Relaxed structures: Pmmn TaNi3(001) on I4/mcm Zr2Si(101)

4 cells of TaNi3(001) on 3 of Zr2Si(101), with [100] along [10-1]; the film is strained by +0.9% and −1.6% in the plane and +0.4% along its normal. The learned potential PET-MAD placed the film on the substrate, for up to three pairs of terminations. DFT then relaxed up to 6 Å on each side of the interface, with the rest of the substrate held and the rest of the film rigid, and the same atoms of each slab alone.

The interface (72 Ni, 18 Si, 24 Ta and 36 Zr atoms), relaxed in r2SCAN+rVV10:
150
Lattice="6.6733 5.2154 0 -9.4507 5.2154 0 0 0 38.4" pbc="T T F"
Zr -4.979 3.161 6.963
Zr 0.395 3.161 6.963
Zr -3.681 8.377 6.963
Si 0.421 0.385 7.175
Si -3.654 5.601 7.175
Si 1.72 5.601 7.175
Zr -6.328 6.293 7.66
Zr -0.954 6.293 7.66
Zr 4.421 6.293 7.66
Zr -2.208 3.783 8.864
Zr 3.167 3.783 8.864
Zr -0.91 8.998 8.864
Si -4.898 4.581 9.282
Si 0.476 4.581 9.282
Si 5.851 4.581 9.282
Zr 0.58 1.792 9.642
Zr -3.496 7.008 9.642
Zr 1.879 7.008 9.642
Zr -6.297 6.343 10.957
Zr -0.922 6.343 10.957
Zr 4.452 6.343 10.957
Si -6.202 3.555 11.337
Si -0.828 3.555 11.337
Si 4.547 3.556 11.337
Zr -3.517 4.331 11.723
Zr 1.858 4.331 11.723
Zr -2.218 9.546 11.723
Zr -3.537 6.979 13.025
Zr 1.86 6.973 13.007
Zr 0.56 1.757 13.051
Si -2.124 2.522 13.415
Si -6.198 7.749 13.442
Si -0.843 7.75 13.368
Zr -6.117 4.967 13.783
Zr -0.743 4.953 13.766
Zr 4.645 4.953 13.8
Zr -3.55 4.31 15.078
Zr 1.8 4.319 15.087
Zr -2.247 9.505 15.074
Si -2.159 6.724 15.418
Si 3.244 6.725 15.447
Si -7.486 6.717 15.519
Zr 0.542 7.557 15.75
Zr -0.737 2.293 15.868
Zr -4.832 7.57 15.956
Zr -0.741 5.021 17.144
Zr -6.09 4.937 17.244
Zr 4.595 5.11 17.385
Si 1.812 5.85 17.418
Si -8.788 5.534 17.467
Si -3.478 5.679 17.513
Zr -3.317 2.921 17.782
Zr -1.874 7.983 17.797
Zr 1.847 3.049 17.869
Ni 0.802 7.587 18.877
Ni -0.774 3.115 19.247
Ni -3.931 6.994 19.348
Ni -2.335 5.013 19.404
Ni 0.746 1.175 19.499
Ni 3.986 3.664 19.475
Ni -7.309 4.366 19.48
Ni 2.547 5.701 19.49
Ni -4.806 4.593 19.79
Ni 4.934 6.057 20.038
Ni -1.456 7.291 20.224
Ni 1.625 3.384 20.348
Ta 0.123 5.34 20.251
Ta -6.284 6.6 20.326
Ta -3.054 9.301 20.316
Ta -3.266 2.739 20.484
Ta 0.273 8.579 21.534
Ta -3.154 5.993 21.601
Ta -0.073 2.089 21.665
Ni -1.55 4.088 21.738
Ta 3.32 4.706 21.674
Ni -7.976 5.33 21.781
Ni 1.736 6.613 21.824
Ni -4.64 7.934 21.784
Ni 2.391 2.397 22.528
Ni -4.034 3.729 22.537
Ni 0.848 4.373 22.524
Ni 5.73 5.016 22.525
Ni -5.55 5.646 22.511
Ni -0.686 6.328 22.488
Ni -2.196 8.271 22.488
Ni -2.469 1.77 22.553
Ni 0.717 1.104 23.932
Ni -0.811 3.072 23.937
Ni 4.061 3.708 23.94
Ni -7.202 4.346 23.904
Ni -2.341 5.026 23.915
Ni -3.868 6.967 23.919
Ni 0.983 7.622 23.927
Ni 2.524 5.666 23.954
Ni 1.62 3.387 24.664
Ni -4.774 4.691 24.664
Ni 4.956 5.995 24.664
Ni -1.437 7.299 24.664
Ta -3.244 2.735 24.805
Ta 0.092 5.343 24.805
Ta -6.301 6.646 24.805
Ta -2.965 9.254 24.805
Ta -0.048 2.083 26.153
Ta 3.288 4.691 26.153
Ta -3.106 5.995 26.153
Ta 0.231 8.603 26.153
Ni -1.578 4.041 26.296
Ni -7.971 5.345 26.296
Ni 1.759 6.648 26.296
Ni -4.635 7.952 26.296
Ni -2.482 1.761 27.013
Ni 2.387 2.407 27.014
Ni -4.007 3.711 27.014
Ni 0.855 4.368 27.013
Ni 5.723 5.015 27.014
Ni -5.539 5.672 27.013
Ni -0.67 6.319 27.014
Ni -2.202 8.28 27.013
Ni 0.714 1.112 28.444
Ni -0.806 3.055 28.444
Ni 4.05 3.72 28.444
Ni -7.2 4.359 28.444
Ni -2.343 5.024 28.444
Ni 2.531 5.663 28.444
Ni -3.863 6.967 28.444
Ni 0.993 7.631 28.444
Ni 1.621 3.389 29.129
Ni -4.773 4.692 29.129
Ni 4.958 5.996 29.129
Ni -1.436 7.3 29.129
Ta -3.243 2.737 29.316
Ta 0.094 5.345 29.316
Ta -6.3 6.649 29.316
Ta -2.963 9.256 29.316
Ta -0.047 2.083 30.638
Ta 3.29 4.69 30.638
Ta -3.103 5.994 30.638
Ta 0.233 8.602 30.638
Ni -1.574 4.04 30.797
Ni -7.967 5.344 30.797
Ni 1.763 6.648 30.797
Ni -4.631 7.952 30.797
Ni -2.489 1.77 31.449
Ni 2.396 2.396 31.45
Ni -3.998 3.7 31.45
Ni 0.847 4.378 31.449
Ni 5.733 5.004 31.45
Ni -5.546 5.681 31.449
Ni -0.661 6.308 31.45
Ni -2.21 8.289 31.449

The strained slab of Pmmn TaNi3(001) alone (72 Ni and 24 Ta atoms), relaxed in r2SCAN+rVV10:
96
Lattice="6.6733 5.2154 0 -9.4507 5.2154 0 0 0 25.6" pbc="T T F"
Ni 0.708 1.135 6.809
Ni -0.815 3.077 6.809
Ni 4.044 3.743 6.809
Ni -7.208 4.381 6.809
Ni -2.349 5.047 6.809
Ni 2.522 5.685 6.809
Ni -3.872 6.989 6.809
Ni 0.987 7.655 6.809
Ni 1.615 3.41 7.433
Ni -4.779 4.714 7.433
Ni 4.952 6.018 7.433
Ni -1.442 7.322 7.433
Ta -3.25 2.758 7.66
Ta 0.086 5.366 7.66
Ta -6.307 6.67 7.66
Ta -2.971 9.277 7.66
Ta -0.053 2.106 8.942
Ta 3.283 4.714 8.942
Ta -3.111 6.018 8.942
Ta 0.226 8.626 8.942
Ni -1.582 4.062 9.141
Ni -7.976 5.366 9.142
Ni 1.755 6.67 9.141
Ni -4.639 7.974 9.141
Ni -2.489 1.78 9.833
Ni 2.382 2.432 9.834
Ni -4.012 3.736 9.834
Ni 0.848 4.388 9.833
Ni 5.718 5.04 9.834
Ni -5.546 5.692 9.833
Ni -0.675 6.343 9.833
Ni -2.209 8.3 9.833
Ni 0.71 1.131 11.257
Ni -0.818 3.081 11.257
Ni 4.046 3.739 11.257
Ni -7.212 4.385 11.257
Ni -2.347 5.043 11.257
Ni 2.518 5.689 11.257
Ni -3.875 6.993 11.257
Ni 0.99 7.651 11.257
Ni 1.613 3.41 11.985
Ni -4.78 4.714 11.985
Ni 4.95 6.018 11.985
Ni -1.444 7.321 11.985
Ta -3.251 2.758 12.126
Ta 0.086 5.365 12.126
Ta -6.308 6.669 12.126
Ta -2.971 9.277 12.126
Ta -0.055 2.106 13.474
Ta 3.282 4.714 13.474
Ta -3.112 6.018 13.474
Ta 0.225 8.626 13.474
Ni -1.584 4.063 13.617
Ni -7.977 5.367 13.617
Ni 1.753 6.671 13.617
Ni -4.641 7.975 13.617
Ni -2.488 1.784 14.334
Ni 2.381 2.43 14.335
Ni -4.013 3.734 14.335
Ni 0.848 4.391 14.334
Ni 5.717 5.038 14.335
Ni -5.545 5.695 14.334
Ni -0.676 6.342 14.335
Ni -2.209 8.303 14.334
Ni 0.707 1.135 15.765
Ni -0.812 3.078 15.765
Ni 4.044 3.742 15.765
Ni -7.206 4.382 15.765
Ni -2.349 5.046 15.765
Ni 2.524 5.686 15.765
Ni -3.869 6.99 15.765
Ni 0.987 7.654 15.765
Ni 1.615 3.412 16.451
Ni -4.779 4.715 16.451
Ni 4.951 6.019 16.451
Ni -1.442 7.323 16.451
Ta -3.249 2.76 16.637
Ta 0.087 5.367 16.637
Ta -6.306 6.671 16.637
Ta -2.97 9.279 16.637
Ta -0.053 2.106 17.959
Ta 3.284 4.713 17.959
Ta -3.11 6.017 17.959
Ta 0.227 8.625 17.959
Ni -1.58 4.063 18.119
Ni -7.974 5.367 18.119
Ni 1.757 6.671 18.119
Ni -4.637 7.974 18.119
Ni -2.495 1.793 18.77
Ni 2.39 2.419 18.771
Ni -4.004 3.723 18.771
Ni 0.841 4.401 18.77
Ni 5.726 5.027 18.771
Ni -5.552 5.704 18.77
Ni -0.667 6.33 18.771
Ni -2.216 8.312 18.77
